Relaxed surfaces of FeSSe (Pmn21)

Miller indices refer to the conventional cell with roughly a = 3.5 Å, b = 4.6 Å, c = 5.6 Å. A slab's termination, or an adsorbate's site, needn't be the most stable one. Unless it was free, the lattice is the bulk crystal's, which may come from another functional.

A (110) slab (10 Fe, 10 S and 10 Se atoms), relaxed in r2SCAN+rVV10:
30
Lattice="5.565 0 0 0 5.7609 0 0 0 26.3722" pbc="T T F"
Se 3.497 3.904 7.078
S 4.82 1.067 7.205
Fe 2.869 0.265 7.765
Fe 5.507 3.014 7.846
Se 0.723 5.226 8.125
S 2.064 2.348 8.186
Se 3.505 0.129 9.879
S 4.85 3.03 9.86
Fe 2.814 2.279 10.39
Fe 0.017 5.03 10.455
Se 0.724 1.455 10.99
S 2.073 4.334 10.997
Se 3.504 2.195 12.611
S 4.87 5.073 12.603
Fe 2.81 4.365 13.149
Fe 0.028 1.363 13.224
S 2.087 0.655 13.77
Se 0.721 3.533 13.761
S 4.856 1.393 15.375
Se 3.506 4.272 15.383
Fe 2.799 0.697 15.917
Fe 0.032 3.449 15.982
S 2.068 2.697 16.512
Se 0.722 5.599 16.493
Se 3.505 0.502 18.247
S 4.846 3.38 18.187
Fe 2.724 2.713 18.526
Fe 0.086 5.463 18.607
S 2.037 4.66 19.167
Se 0.715 1.824 19.294

A (012) slab (20 Fe, 20 S and 20 Se atoms), relaxed in r2SCAN+rVV10 with the first 14 atoms held:
60
Lattice="6.9378 0 0 0 10.7512 0 0 0 26.0437" pbc="T T F"
Fe 1.734 7.345 11.831
Fe 5.203 7.345 11.831
S 0 10.566 12.934
S 3.469 10.566 12.934
Se 1.734 2.49 12.956
Se 5.203 2.49 12.956
Fe 0 4.055 13.093
Fe 3.469 4.055 13.093
S 1.734 5.519 13.133
S 5.203 5.519 13.133
Se 0 8.193 13.155
Se 3.469 8.193 13.155
Fe 1.734 0.53 14.212
Fe 5.203 0.53 14.212
S 1.734 8.065 7.593
Se 1.734 5.31 8
Se 5.203 5.382 8.006
S 0.054 2.677 8.143
S 3.415 2.677 8.143
Se 3.545 0.391 8.309
Se 6.862 0.391 8.309
S 5.203 8.326 8.379
Fe 3.493 6.975 8.451
Fe 6.913 6.975 8.451
Fe 1.734 9.858 8.622
Fe 5.203 3.39 9.419
Fe 1.734 3.401 9.484
S 3.475 6.635 10.545
S 6.932 6.635 10.545
Se 5.203 9.313 10.517
Fe 0.026 0.127 10.693
Fe 3.443 0.127 10.693
S 5.203 1.593 10.728
Se 3.472 4.259 10.747
Se 6.935 4.259 10.747
Se 1.734 9.312 10.721
S 1.734 1.62 10.756
S 0.004 3.775 15.313
S 3.465 3.775 15.313
Se 1.734 6.422 15.344
Se 5.203 6.39 15.313
S 5.203 9.458 15.408
Se 0.006 1.367 15.528
Se 3.463 1.367 15.528
Fe 3.494 7.978 15.487
Fe 6.913 7.978 15.487
S 1.734 9.475 15.614
Fe 5.203 4.447 16.566
Fe 1.734 4.469 16.604
Fe 5.203 8.682 17.32
S 0.024 7.585 17.688
S 3.445 7.585 17.688
Fe 0.005 1.285 17.755
Fe 3.463 1.285 17.755
S 1.734 2.598 17.8
S 5.203 2.631 17.787
Se 1.734 10.401 17.845
Se 3.501 5.299 18.039
Se 6.906 5.299 18.039
Se 5.203 10.552 18.592

A (011) slab (8 Fe, 8 S and 8 Se atoms), relaxed in r2SCAN+rVV10 with the first 10 atoms held:
24
Lattice="3.4689 0 0 0 7.2197 0 0 0 27.4185" pbc="T T F"
S 0 4.136 11.19
Se 1.734 6.654 12.093
Fe 1.734 4.389 12.632
Fe 0 0.867 12.738
S 1.734 2.236 13.258
Se 0 4.753 14.161
S 0 7.066 14.735
Se 1.734 2.364 15.638
Fe 1.734 0.1 16.177
Fe 0 3.797 16.283
Se 0 6.176 7.093
S 0 1.114 7.604
Se 1.734 3.717 8.5
Fe 1.734 1.471 9.096
Fe 0 5.155 9.179
S 1.734 6.526 9.736
Se 0 1.841 10.611
S 1.734 5.169 16.802
Se 0 0.431 17.695
S 0 2.822 18.289
Se 1.734 5.282 19.371
Fe 1.734 2.969 19.543
Fe 0 6.824 19.766
S 1.734 0.95 20.294

A (010) slab (6 Fe, 6 S and 6 Se atoms), relaxed in r2SCAN+rVV10:
18
Lattice="3.4689 0 0 0 5.565 0 0 0 28.3212" pbc="T T F"
Se 1.734 5.466 7.04
Fe 0 5.37 8.556
S 0 3.442 9.364
S 1.734 0.632 9.734
Fe 1.734 2.708 10.596
Se 1.734 4.793 11.681
Se 0 1.999 12.04
Fe 0 5.475 13.084
S 0 3.421 13.962
S 1.734 0.638 14.359
Fe 1.734 2.692 15.237
Se 1.734 4.782 16.281
Se 0 2.01 16.64
Fe 0 5.491 17.725
S 0 3.414 18.588
S 1.734 0.659 18.958
Fe 1.734 2.587 19.765
Se 0 2.684 21.282
